Relaxed structures from a DFT study of these cases:
- the reaction In(acac)2* + Hacac(g) → In(acac)3* + H* (on O) at a top In atom (originally bonded to 5 O) on bare bixbyite In2O3(111)
- a top In atom (originally bonded to 5 O) carrying 3 acac (the surface has 3 H on its O atoms) on bare bixbyite In2O3(111)
- the etch reaction 1/2 In2O3(s) + 3 Hacac(g) → In(acac)3(g) + 1.5 H2O(g) of bulk In2O3 (Ia-3)
- a top In atom (originally bonded to 5 O) carrying 2 acac (the surface has 2 H on its O atoms) on bare bixbyite In2O3(111)
- the reaction In(acac)3* + 3 H* (on O) → In vacancy holding 3 H + In(acac)3(g) at a top In atom (originally bonded to 5 O) on bare bixbyite In2O3(111)
- the reaction In* + 3 Hacac(g) → In vacancy holding 3 H + In(acac)3(g) at a top In atom (originally bonded to 5 O) on bare bixbyite In2O3(111)

They can include metastable forms and reference structures, such as a clean host or a free molecule. Learned potentials proposed many of the starting structures, and made any amorphous part.

A slab (C15H24In48O78), relaxed in r2SCAN+rVV10 with the first 40 atoms held:
165
Lattice="14.3236 0 0 -7.1618 12.4046 0 0 0 27.5" pbc="T T F"
O -0.072 6.263 6
O 1.769 9.211 6
O -1.705 9.331 6
O 3.417 6.011 6.369
O -3.668 6.436 6.37
O 0.243 12.359 6.369
O 10.505 0.03 6.508
O 8.788 2.981 6.468
O 1.933 3.287 6.508
O 5.347 3.3 6.468
O 7.343 6.12 6.468
O 9.039 9.083 6.508
In -0.003 8.268 6.784
In 6.966 1.944 6.857
In 9.152 5.06 6.857
In 5.36 5.396 6.857
In -1.804 5.543 6.966
In 3.259 8.071 6.965
In -1.463 11.191 6.966
In 10.611 2.016 7.104
In 3.6 2.203 7.105
In 1.517 5.307 7.093
In 7.267 8.181 7.105
In -3.327 8.433 7.094
In 1.802 11.065 7.093
In 0.326 2.225 7.333
In -5.4 11.005 7.333
In 5.066 11.575 7.333
O 1.904 0.682 7.372
O 12.775 1.308 7.37
O 6.798 10.41 7.373
O 5.116 0.781 7.595
O 11.085 4.04 7.595
O 5.277 7.579 7.595
O -0.346 4.232 7.854
O 3.665 9.989 7.854
O -3.326 10.585 7.854
O 1.596 7.308 8.069
O -1.633 7.364 8.07
O 0.03 10.133 8.069
O 7.227 2.197 8.935
O 8.814 5.209 8.948
O 5.464 5.036 8.975
O 10.532 1.805 9.221
O 7.478 8.195 9.243
O 3.505 2.394 9.25
O 1.93 4.871 9.345
O 1.965 11.655 9.333
O -3.926 8.292 9.386
O 0.304 1.98 9.465
O -5.607 11.163 9.477
O 5.286 11.683 9.478
In 5.365 1.248 9.74
In 10.525 4.017 9.731
In 12.575 1.363 9.81
In 5.615 7.117 9.78
In 6.852 10.211 9.791
In 2.041 0.858 9.865
In 7.198 4.167 9.937
In 3.551 10.35 9.946
In 0.016 4.132 9.974
In -3.586 10.33 9.966
In 1.731 6.913 10.128
In -2.026 7.425 10.127
In 0.291 10.47 10.129
In 8.707 1.144 10.16
In 3.793 4.292 10.215
In 8.958 6.993 10.251
O 1.884 9.02 10.442
O -1.956 3.406 10.547
O -0.32 6.23 10.546
O -1.585 9.515 10.47
O 5.172 9.057 10.573
O -3.284 12.386 10.584
O 6.83 0.063 10.744
O 10.845 5.912 10.725
O 3.816 6.493 10.683
O 8.892 3.233 10.906
O 5.611 3.063 10.961
O 7.117 6.071 11.065
H 6.098 2.765 11.81
O 1.596 0.984 11.948
O 12.757 0.989 11.897
O 7.149 10.46 11.867
O 0.273 3.873 12.088
O -3.834 10.102 12.079
O 3.456 10.732 12.066
O 3.14 4.311 12.206
O 9.075 0.753 12.275
O 9.132 7.501 12.436
O 1.568 7.006 12.452
O 0.339 10.25 12.512
In 2.064 9.108 12.585
In -1.758 9.669 12.609
In -1.623 3.009 12.746
In -0.227 5.949 12.728
O -1.873 7.581 12.653
In 5.255 9.668 12.743
In 10.771 6.126 12.847
In 3.68 6.238 12.829
In -3.814 12.301 12.828
In 7.095 0.107 12.951
In 11.026 0.213 13
O 6.889 2.309 13.041
In 8.983 2.857 12.998
In 8.686 9.486 12.975
In 7.173 12.344 13.038
In 1.902 2.884 13.051
O 9.123 4.9 13.333
In 7.395 6.116 13.262
O 3.799 8.266 13.426
O -1.907 11.595 13.404
O -1.941 4.967 13.457
O 5.469 5.31 13.493
O 3.661 1.866 13.592
O 10.92 2.244 13.623
O 6.786 8.369 13.614
O -5.467 11.346 13.945
O 5.407 11.475 13.908
O 0.069 1.976 14.071
In 5.258 3.211 14.114
O 1.008 5.071 14.47
H 6.714 8.294 14.576
O 0.956 12.18 14.844
H -0.024 1.992 15.03
O 3.512 4.053 15.226
O 8.084 6.875 15.247
H 0.025 7.489 15.213
O 7.049 4.181 15.325
O 5.878 1.476 15.411
C 1.126 5.698 15.575
H 1.422 9.685 15.633
H -0.947 6.138 15.792
C 0.011 6.649 15.921
H -3.768 7.607 15.939
C 0.437 11.569 15.852
H -3.691 12.264 15.912
C 5.489 0.499 16.097
H 8.2 1.909 16.136
C 7.933 4.03 16.218
C 3.388 4.85 16.21
C 8.83 6.372 16.152
C 2.22 5.596 16.442
C 1.284 10.453 16.403
C -0.8 11.833 16.431
C 4.075 0.461 16.602
H 3.65 1.464 16.617
C 8.799 5.066 16.63
H 5.361 5.514 16.581
H 2.279 10.84 16.632
C 9.845 7.329 16.727
C 8.095 2.694 16.888
H 0.09 7.057 16.927
H 9.345 8.249 17.034
C 4.557 5.016 17.132
H -1.144 11.139 17.187
H 2.196 6.205 17.334
H 0.858 9.991 17.292
H 7.187 2.447 17.443
H 4.941 4.035 17.42
H 9.522 4.815 17.394
H 8.947 2.681 17.564
H -3.923 6.912 17.565
H -3.153 12.4 17.586
H 4.312 5.595 18.02

A slab (C15H24In48O78), relaxed in r2SCAN+rVV10 with the first 40 atoms held:
165
Lattice="14.3236 0 0 -7.1618 12.4046 0 0 0 27.5" pbc="T T F"
O -0.072 6.263 6
O 1.769 9.211 6
O -1.705 9.331 6
O 3.417 6.011 6.369
O -3.668 6.436 6.37
O 0.243 12.359 6.369
O 10.505 0.03 6.508
O 8.788 2.981 6.468
O 1.933 3.287 6.508
O 5.347 3.3 6.468
O 7.343 6.12 6.468
O 9.039 9.083 6.508
In -0.003 8.268 6.784
In 6.966 1.944 6.857
In 9.152 5.06 6.857
In 5.36 5.396 6.857
In -1.804 5.543 6.966
In 3.259 8.071 6.965
In -1.463 11.191 6.966
In 10.611 2.016 7.104
In 3.6 2.203 7.105
In 1.517 5.307 7.093
In 7.267 8.181 7.105
In -3.327 8.433 7.094
In 1.802 11.065 7.093
In 0.326 2.225 7.333
In -5.4 11.005 7.333
In 5.066 11.575 7.333
O 1.904 0.682 7.372
O 12.775 1.308 7.37
O 6.798 10.41 7.373
O 5.116 0.781 7.595
O 11.085 4.04 7.595
O 5.277 7.579 7.595
O -0.346 4.232 7.854
O 3.665 9.989 7.854
O -3.326 10.585 7.854
O 1.596 7.308 8.069
O -1.633 7.364 8.07
O 0.03 10.133 8.069
O 7.227 2.198 8.935
O 8.814 5.209 8.948
O 5.464 5.036 8.975
O 10.532 1.805 9.221
O 3.505 2.394 9.25
O 7.478 8.195 9.243
O 1.929 4.871 9.345
O 1.965 11.655 9.332
O -3.926 8.292 9.386
O 0.304 1.981 9.465
O -5.607 11.163 9.477
O 5.286 11.683 9.478
In 5.365 1.248 9.739
In 10.525 4.018 9.731
In 12.575 1.364 9.81
In 5.615 7.117 9.78
In 6.852 10.211 9.791
In 2.041 0.858 9.864
In 7.198 4.167 9.938
In 3.551 10.35 9.946
In 0.016 4.133 9.975
In -3.586 10.33 9.966
In 1.731 6.913 10.129
In -2.026 7.424 10.127
In 0.291 10.47 10.129
In 8.707 1.145 10.159
In 3.793 4.292 10.214
In 8.958 6.993 10.251
O 1.884 9.021 10.441
O -1.956 3.406 10.547
O -0.32 6.23 10.546
O -1.585 9.514 10.471
O 5.172 9.057 10.573
O -3.283 12.386 10.583
O 6.83 0.063 10.743
O 10.844 5.912 10.726
O 3.817 6.493 10.683
O 8.892 3.233 10.906
O 5.611 3.063 10.96
O 7.117 6.072 11.066
H 6.093 2.766 11.81
O 1.596 0.983 11.947
O 12.758 0.99 11.897
O 7.149 10.46 11.867
O 0.272 3.874 12.09
O -3.834 10.101 12.078
O 3.456 10.732 12.067
O 3.138 4.311 12.204
O 9.075 0.752 12.273
O 1.569 7.006 12.449
O 9.132 7.501 12.439
O 0.34 10.249 12.512
In 2.064 9.107 12.584
In -1.758 9.668 12.611
In -1.623 3.009 12.746
In -0.228 5.951 12.73
O -1.873 7.581 12.656
In 5.256 9.668 12.742
In 10.771 6.125 12.848
In 3.681 6.235 12.829
In -3.814 12.299 12.826
In 7.096 0.104 12.95
In 11.026 0.214 13
O 6.889 2.305 13.044
In 1.904 2.882 13.049
In 8.982 2.855 12.998
In 8.686 9.486 12.975
In 7.173 12.344 13.038
O 9.122 4.899 13.334
In 7.394 6.114 13.264
O 3.799 8.265 13.426
O -1.907 11.594 13.404
O -1.942 4.967 13.457
O 5.469 5.306 13.492
O 3.663 1.864 13.59
O 10.92 2.245 13.623
O 6.785 8.369 13.614
O -5.466 11.346 13.944
O 5.407 11.475 13.908
O 0.072 1.976 14.071
In 5.259 3.207 14.119
O 1 5.085 14.473
H 6.714 8.294 14.576
O 0.964 12.183 14.84
H -0.018 1.993 15.03
O 3.502 4.054 15.216
H 0.063 7.528 15.231
O 7.049 4.18 15.328
O 8.072 6.875 15.253
O 5.877 1.476 15.422
C 1.123 5.71 15.578
H 1.56 9.752 15.655
H -0.946 6.186 15.772
C 0.02 6.676 15.924
C 0.451 11.574 15.851
H -3.681 12.237 15.902
H -3.826 7.68 15.968
C 5.491 0.489 16.095
H 8.239 1.907 16.084
C 7.948 4.023 16.206
C 3.379 4.84 16.209
C 8.82 6.374 16.159
C 2.216 5.593 16.445
C 1.32 10.489 16.429
C -0.792 11.824 16.423
C 4.076 0.437 16.596
H 3.642 1.436 16.615
C 8.806 5.063 16.623
H 5.356 5.48 16.595
H 2.273 10.927 16.736
C 9.812 7.343 16.754
C 8.136 2.678 16.85
H 0.093 7.066 16.937
C 4.545 4.986 17.139
H 9.284 8.233 17.107
H -1.132 11.129 17.18
H 2.196 6.197 17.341
H 0.865 9.983 17.279
H 7.24 2.409 17.415
H 4.917 3.997 17.419
H 9.535 4.812 17.382
H 8.999 2.665 17.513
H -3.93 6.916 17.569
H -3.151 12.37 17.577
H 4.302 5.559 18.03

A slab (C15H24In48O78), relaxed in r2SCAN+rVV10 with the first 40 atoms held:
165
Lattice="14.3236 0 0 -7.1618 12.4046 0 0 0 27.5" pbc="T T F"
O -0.072 6.263 6
O 1.769 9.211 6
O -1.705 9.331 6
O 3.417 6.011 6.369
O -3.668 6.436 6.37
O 0.243 12.359 6.369
O 10.505 0.03 6.508
O 8.788 2.981 6.468
O 1.933 3.287 6.508
O 5.347 3.3 6.468
O 7.343 6.12 6.468
O 9.039 9.083 6.508
In -0.003 8.268 6.784
In 6.966 1.944 6.857
In 9.152 5.06 6.857
In 5.36 5.396 6.857
In -1.804 5.543 6.966
In 3.259 8.071 6.965
In -1.463 11.191 6.966
In 10.611 2.016 7.104
In 3.6 2.203 7.105
In 1.517 5.307 7.093
In 7.267 8.181 7.105
In -3.327 8.433 7.094
In 1.802 11.065 7.093
In 0.326 2.225 7.333
In -5.4 11.005 7.333
In 5.066 11.575 7.333
O 1.904 0.682 7.372
O 12.775 1.308 7.37
O 6.798 10.41 7.373
O 5.116 0.781 7.595
O 11.085 4.04 7.595
O 5.277 7.579 7.595
O -0.346 4.232 7.854
O 3.665 9.989 7.854
O -3.326 10.585 7.854
O 1.596 7.308 8.069
O -1.633 7.364 8.07
O 0.03 10.133 8.069
O 7.209 2.204 8.944
O 8.808 5.196 8.948
O 5.455 5.032 8.983
O 10.52 1.814 9.224
O 7.484 8.197 9.24
O 3.518 2.394 9.258
O 1.967 11.654 9.341
O 1.933 4.869 9.355
O -3.917 8.284 9.366
O 0.3 1.981 9.464
O -5.603 11.164 9.467
O 5.274 11.695 9.468
In 10.516 4.003 9.73
In 5.363 1.241 9.75
In 12.569 1.362 9.819
In 5.604 7.129 9.785
In 6.842 10.22 9.79
In 2.036 0.857 9.863
In 7.189 4.166 9.948
In 0.011 4.13 9.973
In -3.599 10.322 9.963
In 3.564 10.353 9.96
In 1.73 6.915 10.124
In -2.024 7.418 10.123
In 0.292 10.463 10.126
In 8.701 1.145 10.164
In 3.79 4.292 10.226
In 8.969 6.99 10.22
O 1.891 9.02 10.436
O -1.959 3.405 10.549
O -0.319 6.224 10.535
O -1.595 9.512 10.461
O 5.175 9.057 10.568
O -3.291 12.38 10.587
O 6.832 0.061 10.746
O 10.857 5.889 10.703
O 3.817 6.477 10.721
O 8.87 3.235 10.932
O 5.611 3.065 11.005
O 7.099 6.071 11.047
O 7.125 10.593 11.82
O 1.605 1.027 11.941
O 12.732 1.007 11.91
H 5.979 2.824 11.898
O 0.272 3.884 12.09
O -3.872 10.084 12.076
O 3.487 10.715 12.087
O 3.191 4.284 12.245
O 9.068 0.769 12.271
O 1.545 7.016 12.431
O 9.232 7.51 12.377
O 0.335 10.23 12.489
O -1.86 7.558 12.63
In 2.081 9.123 12.577
In -1.779 9.642 12.593
In -1.637 3.007 12.744
In -0.232 5.954 12.721
In 10.771 6.092 12.823
In 5.317 9.621 12.817
In -3.856 12.234 12.809
In 3.586 6.238 12.859
In 8.597 9.509 12.947
In 7.138 0.033 12.952
In 11.007 0.202 13.032
In 8.954 2.879 13.027
In 7.153 12.375 13.047
In 1.904 2.885 13.055
O 6.874 2.224 13.245
In 7.444 6.387 13.167
O 9.055 4.94 13.356
O -1.908 11.572 13.351
O -1.938 4.961 13.482
O 3.769 8.249 13.458
O 6.889 8.399 13.477
O 10.895 2.261 13.629
O 5.495 5.487 13.637
O 3.556 1.728 13.747
O -5.487 11.371 13.935
O 5.398 11.493 13.935
O 0.064 2.01 14.083
O 1.118 5.075 14.43
In 5.235 2.646 14.495
H 5.555 5.564 14.603
O 1.216 12.002 14.744
H -0.021 1.984 15.042
O 3.576 3.983 15.248
H 2.41 9.753 15.343
O 7.58 6.289 15.389
H 9.809 7.405 15.419
O 5.917 0.822 15.509
C 0.959 5.222 15.688
H -1.14 5.556 15.664
H -0.167 7.021 15.749
C 0.841 11.201 15.669
H 10.682 5.881 15.807
H -3.566 11.9 15.813
O 6.423 3.783 15.871
C 8.539 5.785 16.028
C -0.251 5.995 16.128
C 9.851 6.537 16.081
C -1.462 12.111 16.063
C 1.897 10.256 16.171
C -0.442 11.15 16.23
C 3.072 4.094 16.412
H 7.927 1.516 16.568
C 7.477 3.602 16.584
C -2.828 11.842 16.619
C 8.475 4.563 16.724
C 1.832 4.709 16.655
H 2.671 10.839 16.68
H 1.508 9.511 16.864
H -0.657 10.318 16.888
H 10.043 6.896 17.096
H -2.902 10.868 17.1
H -0.364 6.033 17.21
H 4.072 0.214 17.343
C 7.673 2.292 17.294
H 9.333 4.291 17.325
H 4.228 2.578 17.37
C 3.856 3.582 17.587
H 4.734 4.214 17.732
H 1.542 4.83 17.689
H 6.744 1.977 17.772
H 8.466 2.361 18.036
H 3.265 3.562 18.5

A slab (C15H24In48O78), relaxed in r2SCAN+rVV10 with the first 40 atoms held:
165
Lattice="14.3236 0 0 -7.1618 12.4046 0 0 0 27.5" pbc="T T F"
O -0.072 6.263 6
O 1.769 9.211 6
O -1.705 9.331 6
O 3.417 6.011 6.369
O -3.668 6.436 6.37
O 0.243 12.359 6.369
O 10.505 0.03 6.508
O 8.788 2.981 6.468
O 1.933 3.287 6.508
O 5.347 3.3 6.468
O 7.343 6.12 6.468
O 9.039 9.083 6.508
In -0.003 8.268 6.784
In 6.966 1.944 6.857
In 9.152 5.06 6.857
In 5.36 5.396 6.857
In -1.804 5.543 6.966
In 3.259 8.071 6.965
In -1.463 11.191 6.966
In 10.611 2.016 7.104
In 3.6 2.203 7.105
In 1.517 5.307 7.093
In 7.267 8.181 7.105
In -3.327 8.433 7.094
In 1.802 11.065 7.093
In 0.326 2.225 7.333
In -5.4 11.005 7.333
In 5.066 11.575 7.333
O 1.904 0.682 7.372
O 12.775 1.308 7.37
O 6.798 10.41 7.373
O 5.116 0.781 7.595
O 11.085 4.04 7.595
O 5.277 7.579 7.595
O -0.346 4.232 7.854
O 3.665 9.989 7.854
O -3.326 10.585 7.854
O 1.596 7.308 8.069
O -1.633 7.364 8.07
O 0.03 10.133 8.069
O 7.21 2.203 8.944
O 8.809 5.196 8.949
O 5.455 5.032 8.982
O 10.52 1.813 9.224
O 7.484 8.197 9.241
O 3.518 2.395 9.259
O 1.967 11.654 9.342
O 1.932 4.869 9.357
O -3.918 8.285 9.364
O 0.3 1.982 9.465
O -5.603 11.164 9.467
O 5.274 11.695 9.468
In 10.516 4.004 9.73
In 5.364 1.24 9.751
In 12.57 1.362 9.818
In 5.604 7.129 9.785
In 6.841 10.22 9.79
In 2.037 0.858 9.864
In 7.19 4.165 9.947
In 0.01 4.131 9.973
In -3.599 10.322 9.964
In 3.564 10.353 9.96
In 1.729 6.915 10.125
In -2.025 7.418 10.12
In 0.291 10.462 10.126
In 8.701 1.144 10.166
In 3.791 4.292 10.227
In 8.97 6.99 10.22
O 1.891 9.02 10.436
O -1.96 3.406 10.549
O -0.321 6.226 10.536
O -1.596 9.511 10.463
O 5.175 9.056 10.568
O -3.29 12.381 10.588
O 6.831 0.06 10.748
O 10.858 5.891 10.704
O 3.817 6.477 10.72
O 8.871 3.234 10.932
O 5.612 3.064 11.005
O 7.099 6.07 11.047
O 7.125 10.593 11.821
O 1.605 1.026 11.942
O 12.732 1.007 11.91
H 5.987 2.821 11.897
O 0.273 3.885 12.089
O -3.872 10.086 12.076
O 3.486 10.714 12.087
O 3.196 4.283 12.247
O 9.066 0.768 12.275
O 1.545 7.016 12.432
O 9.233 7.511 12.376
O 0.333 10.229 12.49
O -1.859 7.559 12.642
In 2.081 9.123 12.577
In -1.78 9.642 12.596
In -1.638 3.007 12.745
In -0.233 5.955 12.723
In 10.774 6.094 12.826
In 5.316 9.621 12.818
In -3.856 12.238 12.811
In 3.587 6.238 12.858
In 8.597 9.509 12.947
In 7.135 0.034 12.955
In 11.008 0.203 13.03
In 8.954 2.88 13.027
In 7.153 12.374 13.049
In 1.901 2.886 13.053
O 6.872 2.229 13.24
In 7.447 6.387 13.167
O 9.057 4.941 13.355
O -1.91 11.573 13.353
O -1.937 4.96 13.484
O 3.768 8.248 13.458
O 6.889 8.398 13.474
O 10.894 2.261 13.629
O 5.499 5.481 13.639
O 3.553 1.736 13.748
O -5.487 11.371 13.937
O 5.397 11.493 13.936
O 0.061 2.01 14.083
O 1.115 5.074 14.427
In 5.232 2.668 14.484
H 5.561 5.566 14.604
O 1.193 11.996 14.753
H -0.026 1.985 15.042
O 3.581 4.001 15.248
O 7.588 6.301 15.389
H 2.198 9.59 15.38
O 5.903 0.843 15.504
H 9.801 7.443 15.462
H -0.204 7.037 15.602
C 0.981 5.272 15.681
C 0.812 11.211 15.69
H -1.125 5.551 15.772
H 10.679 5.902 15.764
H -3.576 11.858 15.79
O 6.432 3.795 15.861
C 8.544 5.797 16.032
C -0.221 6.066 16.111
C 9.857 6.549 16.086
C -1.485 12.142 16.071
C 1.857 10.251 16.186
C -0.468 11.179 16.257
C 3.095 4.153 16.415
H 7.932 1.526 16.546
H 2.741 10.817 16.488
C 7.484 3.611 16.576
C -2.857 11.881 16.617
C 8.48 4.574 16.724
C 1.864 4.789 16.653
H -0.686 10.359 16.928
H 1.513 9.641 17.02
H 10.079 6.861 17.11
H -0.258 6.233 17.186
H -2.92 10.942 17.166
H 4.002 0.299 17.271
C 7.683 2.298 17.278
H 9.337 4.302 17.327
H 4.28 2.676 17.399
C 3.891 3.677 17.596
H 4.759 4.327 17.726
H 1.592 4.949 17.686
H 6.756 1.98 17.758
H 8.479 2.362 18.017
H 3.302 3.667 18.511
